Relaxed structures: Fm-3m K2PdCl6(111) on Fm-3m BaTe(100)

3 cells of K2PdCl6(111) on 5 of BaTe(100), with [10-1] along [001]; the film is strained by +3.2% and −0.7% in the plane and −0.6% along its normal. The learned potential PET-MAD placed the film on the substrate, for up to three pairs of terminations. DFT then relaxed up to 6 Å on each side of the interface, with the rest of the substrate held and the rest of the film rigid, and the same atoms of each slab alone.

The interface (30 Ba, 72 Cl, 24 K, 12 Pd and 30 Te atoms), relaxed in r2SCAN+rVV10:
168
Lattice="4.9642 4.9642 0 -14.8927 9.9285 0 0 0 53.76" pbc="T T F"
Te 0.005 0.005 6.88
Te -4.959 4.969 6.88
Te 0.005 4.969 6.88
Te -9.924 9.933 6.88
Te -4.959 9.933 6.88
Ba -2.476 2.485 6.959
Ba -7.44 7.449 6.959
Ba -2.476 7.449 6.959
Ba -12.404 12.414 6.959
Ba -7.44 12.414 6.959
Ba 0.006 0.006 10.361
Te -2.478 2.489 10.381
Te 2.486 2.489 10.381
Ba -4.958 4.97 10.361
Ba 0.007 4.97 10.361
Te -7.442 7.453 10.381
Te -2.478 7.453 10.381
Ba -9.922 9.934 10.361
Ba -4.958 9.934 10.361
Te -7.443 12.417 10.381
Te 0 0 13.883
Ba -2.482 2.482 13.883
Ba 2.482 2.482 13.883
Te -4.964 4.964 13.883
Te 0 4.964 13.883
Ba -7.446 7.446 13.883
Ba -2.482 7.446 13.883
Te -9.928 9.928 13.883
Te -4.964 9.928 13.883
Ba -7.446 12.411 13.883
Ba 0 0 17.393
Te -2.482 2.482 17.393
Te 2.482 2.482 17.393
Ba -4.964 4.964 17.393
Ba 0 4.964 17.393
Te -7.446 7.446 17.393
Te -2.482 7.446 17.393
Ba -9.928 9.928 17.393
Ba -4.964 9.928 17.393
Te -7.446 12.411 17.393
Ba -2.398 2.576 20.793
Ba -7.417 12.459 20.811
Ba 2.616 2.62 20.911
Ba -2.586 7.275 20.929
Ba -7.522 7.362 20.908
Te -9.882 9.97 20.907
Te 0.128 0.163 20.959
Te -5.113 4.819 20.959
Te 0.13 5.076 20.967
Te -5.03 9.825 20.985
Te -2.203 3.237 24.144
Te -7.382 12.896 24.18
Te -7.724 7.304 24.287
Te -11.879 12.763 24.306
Te -2.606 6 24.527
Ba -9.698 10.142 24.505
Ba -5.673 4.562 24.643
Ba -5.46 9.977 24.571
Ba 0.33 0.591 24.653
Ba 0.736 5.224 24.805
Cl -3.229 8.617 25.972
Cl -7.555 11.563 26.667
Cl 0.081 7.3 26.97
Cl 3.379 5.857 27.182
Cl 0.65 3.528 27.412
Cl -13.171 10.115 27.391
Cl -6.268 8.737 27.476
Cl -9.755 9.282 27.511
Cl -5.47 5.497 27.59
K -2.498 4.212 27.743
K -10.984 12.672 27.797
K -8.48 6.441 27.895
Pd -1.182 8.451 28.629
Pd -7.788 10.083 28.632
Pd 0.257 1.568 28.743
Cl -1.836 6.495 29.644
Cl -5.971 10.941 29.774
Cl -9.144 11.477 29.897
Cl -1.18 2.812 30.082
Cl -2.528 9.578 30.114
Cl -10.12 14.658 30.105
Cl 2.057 2.185 30.186
Cl -4.121 3.749 30.292
K 1.389 5.549 30.329
Cl -8.114 8.284 30.338
K -11.609 8.99 30.325
K -5.019 7.2 30.361
K 0.448 1.677 32.97
Cl -2.903 2.41 33.016
Cl 2.898 4.197 32.997
Cl -0.28 5.026 33.012
Cl -3.721 5.852 32.997
Cl -6.899 6.68 33.012
Cl -10.34 7.507 32.997
K -1.207 8.296 32.97
Cl -4.558 9.029 33.016
K -7.826 9.951 32.97
Cl -11.177 10.683 33.016
Cl -8.553 13.299 33.012
Pd 1.558 5.532 34.343
Pd -5.06 7.186 34.343
Pd -11.679 8.841 34.343
Cl -1.566 1.069 35.675
Cl 1.058 3.688 35.668
K -2.295 4.421 35.715
Cl -5.561 5.343 35.668
K -8.914 6.076 35.715
Cl 0.22 6.867 35.688
Cl -3.221 7.688 35.675
Cl -6.399 8.522 35.688
Cl -9.84 9.342 35.675
Cl -13.018 10.177 35.688
Cl -7.216 11.962 35.668
K -10.569 12.695 35.715
Cl -0.963 3.094 38.516
Cl -4.141 3.922 38.531
K 1.551 5.538 38.489
Cl -1.8 6.271 38.535
K -5.068 7.193 38.489
Cl -8.419 7.926 38.535
K -11.687 8.848 38.489
Cl -2.618 9.713 38.516
Cl -5.796 10.541 38.531
Cl -9.237 11.368 38.516
Cl -12.414 12.196 38.531
Cl -10.073 14.544 38.535
Pd -2.303 4.429 39.862
Pd -8.921 6.083 39.862
Pd -10.576 12.702 39.862
K 0.463 1.664 41.234
Cl -2.804 2.585 41.187
Cl 2.978 4.109 41.207
Cl -0.463 4.93 41.194
Cl -3.641 5.764 41.207
Cl -7.082 6.585 41.194
Cl -10.26 7.419 41.207
K -1.192 8.283 41.234
Cl -4.458 9.204 41.187
K -7.811 9.937 41.234
Cl -11.077 10.858 41.187
Cl -8.737 13.204 41.194
K -2.289 4.419 44.005
K -8.908 6.073 44.005
Cl 0.148 6.949 44.041
Cl -6.471 8.603 44.041
Cl -13.09 10.258 44.041
K -10.562 12.692 44.005
Cl -1.35 1.159 44.085
Cl 0.964 3.482 44.087
Cl -5.655 5.136 44.087
Cl -3.005 7.778 44.085
Cl -9.624 9.433 44.085
Cl -7.309 11.755 44.087
Pd 0.484 1.645 45.435
Pd -1.17 8.264 45.435
Pd -7.789 9.919 45.435
K 1.595 5.494 46.523
K -5.024 7.149 46.523
K -11.643 8.804 46.523
Cl -4.279 3.79 46.744
Cl -1.665 6.402 46.734
Cl -8.284 8.057 46.734
Cl -5.934 10.409 46.744
Cl -12.553 12.063 46.744
Cl -9.938 14.676 46.734
Cl -0.853 2.975 46.785
Cl -2.508 9.595 46.785
Cl -9.127 11.249 46.785

The strained slab of Fm-3m K2PdCl6(111) alone (72 Cl, 24 K and 12 Pd atoms), relaxed in r2SCAN+rVV10:
108
Lattice="4.9642 4.9642 0 -14.8927 9.9285 0 0 0 33.6" pbc="T T F"
Cl 0.108 7.084 7.106
Cl -6.515 8.731 7.102
Cl -13.127 10.39 7.105
Cl -1.434 1.282 7.192
Cl 0.902 3.652 7.188
Cl -5.702 5.307 7.192
Cl -3.087 7.915 7.185
Cl -9.709 9.576 7.186
Cl -7.351 11.924 7.202
K -2.333 4.534 7.39
K -8.963 6.174 7.388
K -10.6 12.803 7.391
Pd 0.437 1.775 8.478
Pd -1.219 8.397 8.48
Pd -7.839 10.045 8.482
Cl -4.344 3.904 9.831
Cl -1.691 6.545 9.815
Cl -8.324 8.194 9.807
Cl -5.995 10.503 9.832
Cl -12.614 12.189 9.82
Cl -9.95 14.819 9.82
Cl -0.879 3.073 9.89
K 1.557 5.604 9.903
K -5.07 7.265 9.914
K -11.68 8.915 9.911
Cl -2.533 9.697 9.892
Cl -9.148 11.35 9.896
K 0.454 1.751 12.683
Cl -2.897 2.483 12.729
Cl 2.904 4.271 12.71
Cl -0.274 5.099 12.725
Cl -3.715 5.926 12.71
Cl -6.892 6.754 12.725
Cl -10.334 7.58 12.71
K -1.201 8.369 12.683
Cl -4.551 9.102 12.729
K -7.82 10.024 12.683
Cl -11.17 10.757 12.729
Cl -8.547 13.373 12.725
Pd 1.565 5.605 14.056
Pd -5.054 7.26 14.056
Pd -11.673 8.915 14.056
Cl -1.56 1.142 15.388
Cl 1.064 3.761 15.381
K -2.289 4.495 15.428
Cl -5.555 5.416 15.381
K -8.908 6.15 15.428
Cl 0.226 6.941 15.401
Cl -3.215 7.761 15.388
Cl -6.393 8.596 15.401
Cl -9.834 9.416 15.388
Cl -13.012 10.25 15.401
Cl -7.21 12.035 15.381
K -10.562 12.769 15.428
Cl -0.957 3.168 18.229
Cl -4.135 3.996 18.243
K 1.557 5.612 18.202
Cl -1.793 6.344 18.248
K -5.062 7.266 18.202
Cl -8.412 7.999 18.248
K -11.681 8.921 18.202
Cl -2.612 9.787 18.229
Cl -5.789 10.615 18.243
Cl -9.231 11.441 18.229
Cl -12.408 12.27 18.243
Cl -10.067 14.618 18.248
Pd -2.296 4.502 19.575
Pd -8.915 6.157 19.575
Pd -10.57 12.776 19.575
K 0.469 1.737 20.947
Cl -2.797 2.658 20.9
Cl 2.984 4.183 20.92
Cl -0.457 5.003 20.907
Cl -3.635 5.838 20.92
Cl -7.076 6.658 20.907
Cl -10.254 7.492 20.92
K -1.185 8.356 20.947
Cl -4.452 9.277 20.9
K -7.804 10.011 20.947
Cl -11.071 10.932 20.9
Cl -8.731 13.277 20.907
K -2.283 4.492 23.717
K -8.902 6.147 23.717
K -10.556 12.766 23.717
Cl -1.344 1.232 23.798
Cl 0.971 3.555 23.8
Cl -5.649 5.21 23.8
Cl 0.154 7.022 23.753
Cl -2.998 7.851 23.798
Cl -6.465 8.677 23.753
Cl -9.617 9.506 23.798
Cl -13.084 10.332 23.753
Cl -7.303 11.829 23.8
Pd 0.49 1.718 25.148
Pd -1.164 8.337 25.148
Pd -7.783 9.992 25.148
K 1.601 5.567 26.236
K -5.018 7.222 26.236
K -11.637 8.877 26.236
Cl -1.659 6.476 26.446
Cl -8.277 8.13 26.446
Cl -9.932 14.749 26.446
Cl -0.847 3.049 26.498
Cl -4.273 3.863 26.457
Cl -2.502 9.668 26.498
Cl -5.928 10.482 26.457
Cl -9.121 11.323 26.498
Cl -12.547 12.137 26.457
